Relaxed surfaces of TaMnFe3Ge (P63mc)

Miller indices refer to the conventional cell with roughly a = 4.8 Å, c = 7.8 Å. A slab's termination, or an adsorbate's site, needn't be the most stable one. Unless it was free, the lattice is the bulk crystal's, which may come from another functional.

A (0001) slab (12 Fe, 4 Ge, 4 Mn and 4 Ta atoms, net moment 37.8 μB), relaxed in r2SCAN+rVV10 with the first 8 atoms held:
24
Lattice="4.7941 0 0 -2.397 4.1518 0 0 0 29.0426" pbc="T T F"
Ge 0 0 11.811
Ta 0 2.768 12.385
Fe 1.242 0.717 13.788
Fe 3.552 0.717 13.788
Fe 2.397 2.718 13.788
Mn 0 2.768 15.254
Ge 0 0 15.713
Ta 2.397 1.384 16.288
Mn 0 2.768 7.594
Ge 0 0 7.665
Ta 2.397 1.384 8.556
Fe 0 1.413 9.873
Fe -1.173 3.445 9.873
Fe 1.173 3.445 9.873
Mn 2.397 1.384 11.357
Fe 0 1.432 17.69
Fe -1.157 3.436 17.69
Fe 1.157 3.436 17.69
Mn 2.397 1.384 19.155
Ge 0 0 19.613
Ta 0 2.768 20.192
Fe 1.237 0.714 21.615
Fe 3.557 0.714 21.615
Fe 2.397 2.724 21.615

A (0001) slab (24 Fe, 8 Ge, 8 Mn and 8 Ta atoms, net moment 75.2 μB), relaxed in r2SCAN+rVV10 with the first 22 atoms held:
48
Lattice="4.7941 0 0 0 8.3036 0 0 0 30.509" pbc="T T F"
Ge 0 0 11.811
Ge 2.397 4.152 11.811
Ta 0 2.768 12.385
Ta 2.397 6.92 12.385
Fe 1.242 0.717 13.788
Fe 3.552 0.717 13.788
Fe 2.397 2.718 13.788
Fe 1.155 4.869 13.788
Fe 3.639 4.869 13.788
Fe 0 6.87 13.788
Mn 0 2.768 15.254
Mn 2.397 6.92 15.254
Ge 0 0 15.713
Ge 2.397 4.152 15.713
Ta 2.397 1.384 16.288
Ta 0 5.536 16.288
Fe 0 1.434 17.69
Fe 1.155 3.435 17.69
Fe 3.639 3.435 17.69
Fe 2.397 5.586 17.69
Fe 1.242 7.587 17.69
Fe 3.552 7.587 17.69
Mn 2.397 6.92 7.614
Ge 0 8.208 7.734
Ge 2.397 4.232 7.775
Ta 2.397 1.424 8.6
Ta 0 5.467 8.592
Fe 0 1.408 9.803
Fe 1.171 3.448 9.849
Fe 3.623 3.448 9.849
Fe 2.397 5.572 9.915
Fe 1.227 7.586 9.88
Fe 3.567 7.586 9.88
Mn 2.397 1.393 11.338
Mn 0 5.526 11.37
Mn 2.397 1.367 19.15
Mn 0 5.551 19.165
Ge 2.397 4.172 19.608
Ge 0 8.284 19.619
Ta 0 2.773 20.134
Ta 2.397 6.935 20.233
Fe 1.199 0.739 21.624
Fe 3.595 0.739 21.624
Fe 2.397 2.75 21.579
Fe 1.157 4.853 21.615
Fe 3.638 4.853 21.615
Fe 0 6.922 21.743
Mn 0 2.779 22.92

A (10-10) slab (18 Fe, 6 Ge, 6 Mn and 6 Ta atoms, net moment 59 μB), relaxed in r2SCAN+rVV10:
36
Lattice="4.7941 0 0 0 7.8045 0 0 0 27.3554" pbc="T T F"
Ge 0 0.001 7.617
Fe 1.203 5.764 8.195
Fe 3.591 5.764 8.195
Fe 0 2.092 8.767
Ta 2.397 0.467 8.898
Mn 2.397 3.44 8.898
Ta 0 4.429 10.225
Fe 2.397 5.856 10.173
Mn 0 7.308 10.294
Fe 1.156 1.949 10.818
Fe 3.638 1.949 10.818
Ge 2.397 3.873 11.62
Ge 2.397 7.779 11.62
Fe 1.157 5.852 12.34
Fe 3.637 5.852 12.34
Ta 0 0.549 12.993
Fe 2.397 1.949 13.012
Mn 0 3.416 12.97
Fe 0 5.852 14.344
Ta 2.397 4.451 14.362
Mn 2.397 7.319 14.386
Fe 1.24 1.95 15.015
Fe 3.554 1.95 15.015
Ge 0 3.877 15.735
Ge 0 7.776 15.736
Fe 1.241 5.851 16.538
Fe 3.553 5.851 16.538
Ta 2.397 0.527 17.13
Mn 2.397 3.405 17.062
Fe 0 1.954 17.182
Ta 0 4.369 18.457
Mn 0 7.342 18.458
Fe 2.397 5.994 18.589
Fe 1.194 1.862 19.16
Fe 3.6 1.862 19.16
Ge 2.397 3.903 19.738

A (11-20) slab (30 Fe, 10 Ge, 10 Mn and 10 Ta atoms, net moment 97.3 μB), relaxed in r2SCAN+rVV10:
60
Lattice="7.8045 0 0 0 8.3036 0 0 0 26.7989" pbc="T T F"
Fe 1.909 3.66 7.471
Fe 5.811 4.644 7.471
Ge 3.866 0.01 8.518
Fe 1.929 1.431 8.547
Fe 5.831 6.873 8.547
Ge 7.768 8.294 8.518
Mn 7.357 2.773 8.66
Mn 3.454 5.531 8.66
Ta 4.389 2.768 8.765
Ta 0.487 5.535 8.765
Fe 1.97 3.424 9.737
Fe 5.872 4.88 9.737
Fe 5.83 0.709 9.753
Fe 1.928 7.594 9.753
Ta 0.54 1.351 10.977
Mn 3.417 1.363 11.009
Fe 5.842 2.705 10.984
Ge 7.785 4.118 11.048
Ge 3.882 4.185 11.048
Fe 1.939 5.599 10.984
Mn 7.319 6.941 11.009
Ta 4.442 6.953 10.977
Fe 5.859 0.714 12.139
Fe 1.957 7.589 12.139
Fe 1.96 3.427 12.247
Fe 5.862 4.876 12.247
Ge 7.786 0.009 13.399
Fe 1.96 1.424 13.399
Mn 7.323 2.749 13.399
Ta 4.449 2.762 13.399
Ta 0.547 5.541 13.399
Mn 3.42 5.555 13.399
Fe 5.863 6.88 13.399
Ge 3.884 8.294 13.399
Fe 1.96 3.427 14.552
Fe 5.862 4.876 14.552
Fe 5.859 0.714 14.66
Fe 1.957 7.589 14.66
Ta 0.54 1.351 15.822
Mn 3.417 1.363 15.79
Fe 5.842 2.705 15.815
Ge 7.785 4.118 15.751
Ge 3.882 4.185 15.751
Fe 1.939 5.599 15.815
Mn 7.319 6.941 15.79
Ta 4.442 6.953 15.822
Fe 5.83 0.709 17.046
Fe 1.928 7.594 17.046
Fe 1.97 3.424 17.062
Fe 5.872 4.88 17.062
Ta 4.389 2.768 18.034
Ta 0.487 5.535 18.034
Mn 7.357 2.773 18.139
Mn 3.454 5.531 18.139
Ge 3.866 0.01 18.281
Fe 1.929 1.431 18.252
Fe 5.831 6.873 18.252
Ge 7.768 8.294 18.281
Fe 1.909 3.66 19.328
Fe 5.811 4.644 19.328

A (10-11) slab (18 Fe, 6 Ge, 6 Mn and 6 Ta atoms, net moment 58.8 μB), relaxed in r2SCAN+rVV10 with the first 12 atoms held:
36
Lattice="4.7941 0 0 2.397 8.8401 0 0 0 25.2853" pbc="T T F"
Mn 4.794 0.412 11.115
Fe 1.155 2.876 11.671
Fe 3.639 2.876 11.671
Ge 2.397 4.912 11.942
Fe 3.639 6.994 12.237
Fe 5.949 6.994 12.237
Ta 2.397 0.674 12.822
Fe 4.794 1.936 13.437
Ta 4.794 4.769 13.433
Ge 2.397 8.357 13.774
Fe 2.397 5.984 14.136
Mn 2.397 3.207 14.17
Mn 2.397 2.337 7.609
Fe 3.601 4.703 7.993
Fe 5.988 4.703 7.993
Ge 4.794 6.815 8.185
Fe 1.157 0.096 8.545
Fe 3.637 0.096 8.545
Ta 4.794 2.564 9.195
Ta 2.397 6.685 9.692
Fe 2.397 3.886 9.775
Ge 2.397 1.445 10.16
Fe 4.794 7.923 10.437
Mn 4.794 5.158 10.51
Mn 4.794 7.327 14.769
Fe 1.236 0.912 15.369
Fe 3.558 0.912 15.369
Ge 4.794 2.995 15.56
Fe 3.556 5.069 15.962
Fe 6.033 5.069 15.962
Ta 2.397 7.547 16.399
Ta 2.397 2.784 16.983
Fe 2.397 0.077 17.234
Ge 4.794 6.535 17.478
Mn 4.794 1.38 17.734
Fe 4.794 3.998 17.84

A (21-30) slab (42 Fe, 14 Ge, 14 Mn and 14 Ta atoms, net moment 137.8 μB), relaxed in r2SCAN+rVV10:
84
Lattice="7.8045 0 0 0 12.6839 0 0 0 26.8555" pbc="T T F"
Fe 5.838 8.824 7.54
Fe 1.87 7.888 7.703
Ge 7.801 12.632 8.059
Fe 5.81 11.226 8.187
Mn 3.456 9.899 8.534
Ta 0.499 9.996 8.623
Fe 5.743 0.852 8.984
Mn 7.356 7.266 9.049
Fe 1.928 5.918 9.191
Ta 4.406 7.261 9.157
Fe 2.105 12.269 9.17
Ge 3.872 4.532 9.416
Ge 7.763 4.513 9.462
Fe 5.866 9.517 9.718
Fe 5.818 3.152 9.803
Fe 1.966 8.099 9.978
Ta 0.475 1.778 10.088
Mn 3.442 1.85 10.059
Fe 5.831 5.466 10.511
Ta 4.424 11.79 10.53
Mn 7.313 11.763 10.617
Fe 1.927 4.025 10.766
Fe 1.946 10.485 10.751
Ge 7.785 9.037 11.131
Ge 3.881 9.087 11.127
Fe 5.868 1.373 11.258
Fe 5.848 7.633 11.358
Fe 1.955 12.671 11.492
Ta 0.532 6.307 11.593
Mn 3.413 6.32 11.616
Ta 4.438 3.638 12.094
Mn 7.322 3.628 12.137
Fe 5.862 9.997 12.175
Fe 1.95 2.319 12.342
Fe 1.958 8.594 12.429
Ge 3.881 0.906 12.645
Ge 7.782 0.907 12.658
Fe 5.855 5.895 12.864
Fe 5.851 12.187 12.926
Fe 1.948 4.492 13.109
Ta 0.553 10.877 13.167
Mn 3.418 10.896 13.152
Fe 5.85 1.85 13.746
Ta 4.455 8.149 13.688
Mn 7.32 8.13 13.703
Fe 1.949 6.839 13.929
Fe 1.953 0.447 13.992
Ge 3.879 5.435 14.197
Ge 7.783 5.436 14.21
Fe 5.86 10.432 14.426
Fe 5.852 4.023 14.514
Mn 3.419 2.714 14.719
Fe 1.96 9.029 14.68
Ta 0.535 2.704 14.762
Mn 7.315 0.022 15.24
Ta 4.435 0.035 15.263
Fe 5.858 6.355 15.364
Fe 1.946 11.393 15.498
Fe 1.966 4.969 15.597
Ge 7.783 9.939 15.728
Ge 3.882 9.989 15.725
Fe 5.829 2.317 16.09
Fe 5.848 8.541 16.105
Mn 3.41 7.262 16.238
Fe 1.929 0.876 16.344
Ta 0.522 7.236 16.325
Mn 7.344 4.492 16.797
Ta 4.377 4.564 16.767
Fe 5.869 10.926 16.877
Fe 1.916 3.19 17.053
Fe 1.964 9.508 17.137
Ge 3.86 1.829 17.394
Ge 7.774 1.81 17.439
Fe 5.83 0.424 17.665
Fe 6.007 6.757 17.685
Ta 0.503 11.765 17.698
Mn 3.454 11.759 17.806
Fe 1.841 5.49 17.871
Ta 4.401 9.03 18.232
Mn 7.358 9.127 18.322
Fe 1.908 7.8 18.669
Ge 3.899 6.394 18.796
Fe 5.772 11.138 19.152
Fe 1.936 10.202 19.316

A (11-22) slab (36 Fe, 12 Ge, 12 Mn and 12 Ta atoms, net moment 116 μB), relaxed in r2SCAN+rVV10 with the first 24 atoms held:
72
Lattice="8.3036 0 0 0 9.1593 0 0 0 26.4206" pbc="T T F"
Fe 1.434 2.473 11.535
Fe 2.718 7.053 11.535
Mn 5.536 3.722 12.302
Mn 6.92 8.302 12.302
Fe 3.435 1.868 12.519
Ge 0 4.113 12.543
Fe 0.717 6.448 12.519
Ge 4.152 8.693 12.543
Fe 7.587 1.823 12.593
Fe 4.869 6.403 12.593
Ta 1.384 0.023 12.843
Ta 2.768 4.603 12.843
Fe 5.586 1.218 13.577
Fe 6.87 5.798 13.577
Mn 1.384 2.468 14.345
Mn 2.768 7.047 14.345
Fe 3.435 0.568 14.635
Fe 7.587 0.614 14.562
Ge 4.152 2.859 14.585
Fe 0.717 5.148 14.635
Fe 4.869 5.193 14.562
Ge 0 7.438 14.585
Ta 6.92 3.348 14.886
Ta 5.536 7.928 14.886
Fe 2.724 0.271 7.434
Fe 1.428 4.851 7.434
Mn 6.948 1.655 8.32
Ge 4.206 2.039 8.319
Mn 5.507 6.235 8.32
Ge 8.249 6.618 8.319
Fe 7.649 4.291 8.442
Fe 3.436 4.396 8.404
Fe 4.806 8.871 8.442
Fe 0.716 8.976 8.404
Ta 1.43 2.488 8.801
Ta 2.722 7.068 8.801
Fe 5.589 3.71 9.473
Fe 6.867 8.29 9.473
Mn 2.765 0.388 10.268
Mn 1.387 4.967 10.268
Ge 8.296 0.769 10.521
Fe 3.441 3.065 10.512
Fe 7.604 3.135 10.457
Ge 4.159 5.349 10.521
Fe 0.711 7.644 10.512
Fe 4.851 7.715 10.457
Ta 5.519 1.271 10.792
Ta 6.936 5.851 10.792
Fe 2.719 4.534 15.602
Fe 1.432 9.114 15.602
Mn 5.525 1.215 16.385
Mn 6.931 5.795 16.385
Ge 0.026 1.642 16.578
Ge 4.126 6.222 16.578
Fe 4.874 3.906 16.713
Fe 0.711 3.957 16.656
Fe 3.441 8.537 16.656
Fe 7.582 8.486 16.713
Ta 2.78 2.099 16.925
Ta 1.372 6.679 16.925
Fe 6.879 3.262 17.759
Fe 5.576 7.842 17.759
Mn 1.397 0.037 18.333
Mn 2.755 4.617 18.333
Ta 6.896 0.785 18.709
Fe 4.743 2.768 18.721
Ta 5.56 5.365 18.709
Fe 7.712 7.348 18.721
Ge 4.133 0.411 18.81
Fe 0.742 2.607 18.789
Ge 0.019 4.991 18.81
Fe 3.41 7.186 18.789

A (11-21) slab (30 Fe, 10 Ge, 10 Mn and 10 Ta atoms, net moment 98.1 μB), relaxed in r2SCAN+rVV10 with the first 21 atoms held:
60
Lattice="8.3036 0 0 4.1518 8.1643 0 0 0 26.3158" pbc="T T F"
Mn 2.768 1.853 11.318
Ge 8.304 2.292 11.452
Ta 5.536 2.841 11.621
Fe 4.869 0.112 11.992
Fe 9.737 4.182 12.033
Fe 0.717 0.087 12.074
Mn 5.536 5.584 12.463
Ge 8.304 6.022 12.598
Ta 11.071 6.571 12.767
Fe 3.435 3.843 13.137
Fe 7.587 3.817 13.22
Fe 6.87 7.912 13.178
Mn 6.92 1.15 13.609
Ge 4.152 1.588 13.744
Ta 1.384 2.137 13.912
Fe 5.586 3.478 14.324
Fe 4.869 7.573 14.283
Fe 9.02 7.548 14.365
Mn 9.688 4.88 14.755
Ge 4.152 5.318 14.889
Ta 6.92 5.867 15.058
Fe 9.719 5.379 7.431
Fe 8.726 1.627 7.537
Ge 8.303 7.344 7.937
Mn 5.486 7.033 7.995
Ta 11.003 7.882 8.387
Fe 2.711 1.13 8.516
Fe 7.609 5.088 8.516
Fe 3.421 5.279 8.542
Mn 6.874 2.552 9.124
Ge 4.185 2.98 9.079
Ta 9.703 3.496 9.315
Fe 0.711 0.831 9.654
Fe 4.83 0.765 9.69
Fe 5.585 4.864 9.73
Mn 9.688 6.252 10.187
Ge 4.181 6.707 10.366
Ta 6.95 7.255 10.47
Fe 7.599 4.558 10.809
Fe 6.858 0.448 10.881
Fe 3.429 4.503 10.907
Fe 7.585 3.165 15.475
Fe 11.002 7.192 15.466
Fe 3.427 3.11 15.571
Mn 2.767 0.46 15.875
Ge 8.263 0.912 15.958
Ta 5.513 1.443 16.219
Fe 1.416 2.762 16.745
Fe 4.869 6.872 16.669
Fe 8.999 6.865 16.658
Mn 5.539 4.245 16.995
Ta 2.751 5.153 17.191
Ge 8.301 4.631 17.318
Fe 3.544 2.595 17.84
Fe 6.859 6.512 17.797
Fe 7.503 2.357 17.886
Mn 11.068 7.939 18.086
Ta 1.37 0.616 18.235
Ge 4.082 0.29 18.333
Fe 4.647 6.085 18.816

A (10-13) slab (30 Fe, 10 Ge, 10 Mn and 10 Ta atoms, net moment 96.1 μB), relaxed in r2SCAN+rVV10 with the first 19 atoms held:
60
Lattice="4.7941 0 0 2.397 14.6985 0 0 0 25.6902" pbc="T T F"
Mn 2.397 11.819 10.871
Fe 2.397 0.801 11.439
Ge 4.794 4.127 11.627
Fe 2.397 7.48 11.859
Ta 4.794 11.195 12.481
Fe 3.552 13.678 12.581
Fe 6.036 13.678 12.581
Mn 4.794 1.538 12.708
Ge 2.397 9.717 12.729
Ta 2.397 3.259 12.848
Fe 1.242 5.784 12.922
Fe 3.552 5.784 12.922
Mn 4.794 8.301 13.075
Fe 2.397 11.982 13.643
Ge 2.397 0.609 13.831
Fe 4.794 3.962 14.063
Ta 2.397 7.677 14.685
Fe 3.639 10.159 14.785
Fe 5.949 10.159 14.785
Fe 2.397 14.527 7.384
Ge 4.794 2.098 8.132
Fe 1.194 5.985 8.1
Fe 3.6 5.985 8.1
Ta 2.397 3.558 8.284
Mn 4.794 8.629 8.447
Fe 3.556 12.806 8.47
Fe 6.032 12.806 8.47
Ta 2.397 10.384 8.612
Mn 2.397 0.624 8.709
Fe 4.794 4.323 9.204
Ge 2.397 7.687 9.331
Fe 4.794 11 9.557
Ta 4.794 0.015 10.255
Fe 1.221 2.485 10.365
Fe 3.573 2.485 10.365
Mn 2.397 5.07 10.532
Ge 4.794 13.214 10.527
Ta 4.794 6.773 10.651
Fe 3.641 9.302 10.737
Fe 5.947 9.302 10.737
Ge 4.794 6.203 14.933
Mn 4.794 12.735 14.881
Ta 2.397 14.427 15.039
Fe 1.17 2.271 15.148
Fe 3.624 2.271 15.148
Mn 2.397 4.802 15.286
Fe 4.794 8.443 15.813
Ge 2.397 11.745 16.127
Fe 2.397 0.438 16.294
Ta 4.794 4.169 16.77
Fe 1.218 6.653 17.047
Fe 3.576 6.653 17.047
Ta 4.794 10.892 17.029
Mn 2.397 9.142 17.077
Ge 2.397 2.627 17.319
Mn 4.794 1.248 17.4
Fe 3.625 13.437 17.379
Fe 5.963 13.437 17.379
Fe 2.397 4.927 18.062
Ge 4.794 8.494 18.231
